Relaxed crystal structures

Cu6As (P63/m), relaxed in r2SCAN:
{"group": "P6_3/m", "cell": {"a": 6.862, "c": 4.182}, "sites": [["As", "2c", "1/3", "2/3", 0.25], ["Cu", "6h", 0.4722, 0.0947, 0.25], ["Cu", "6h", 0.1851, 0.2323, 0.25]]}

Cu11As (P-3m1), relaxed in r2SCAN:
{"group": "P-3m1", "cell": {"a": 5.12, "c": 6.26}, "sites": [["As", "1a", 0, 0, 0], ["Cu", "3e", 0.5, 0, 0], ["Cu", "2d", "1/3", "2/3", 0.3376], ["Cu", "6i", 0.8317, 0.1683, 0.3371]]}

Cu19As2 (P-3), relaxed in r2SCAN:
{"group": "P-3", "cell": {"a": 6.782, "c": 6.286}, "sites": [["As", "2d", "1/3", "2/3", 0.3365], ["Cu", "6g", 0.4748, 0.0961, 0.3274], ["Cu", "6g", 0.1869, 0.2318, 0.332], ["Cu", "1a", 0, 0, 0], ["Cu", "6g", 0.1439, 0.4254, 0.9972]]}

Cu11As (P4/mmm), relaxed in r2SCAN:
{"group": "P4/mmm", "cell": {"a": 3.641, "c": 10.747}, "sites": [["As", "1a", 0, 0, 0], ["Cu", "1c", 0.5, 0.5, 0], ["Cu", "4i", 0, 0.5, 0.1753], ["Cu", "2g", 0, 0, 0.3395], ["Cu", "2h", 0.5, 0.5, 0.3376], ["Cu", "2e", 0, 0.5, 0.5]]}

Cu6SbAs (I213), relaxed in r2SCAN:
{"group": "I2_13", "cell": {"a": 9.778}, "sites": [["Cu", "24c", 0.0289, 0.1101, 0.6799], ["Cu", "24c", 0.3703, 0.278, 0.9432], ["As", "8a", 0.0344, 0.0344, 0.0344], ["Sb", "8a", 0.2798, 0.2798, 0.2798]]}

Cu12SbAs3 (R3c), relaxed in r2SCAN:
{"group": "R3c", "cell": {"a": 13.632, "c": 8.445}, "sites": [["Cu", "18b", 0.247, 0.408, 0.5544], ["Cu", "18b", 0.7096, 0.0067, 0.3564], ["Cu", "18b", 0.1532, 0.6765, 0.2685], ["Cu", "18b", 0.5391, 0.2397, 0.1578], ["As", "18b", 0.8582, 0.2087, 0.6443], ["Sb", "6a", 0, 0, 0.0697]]}
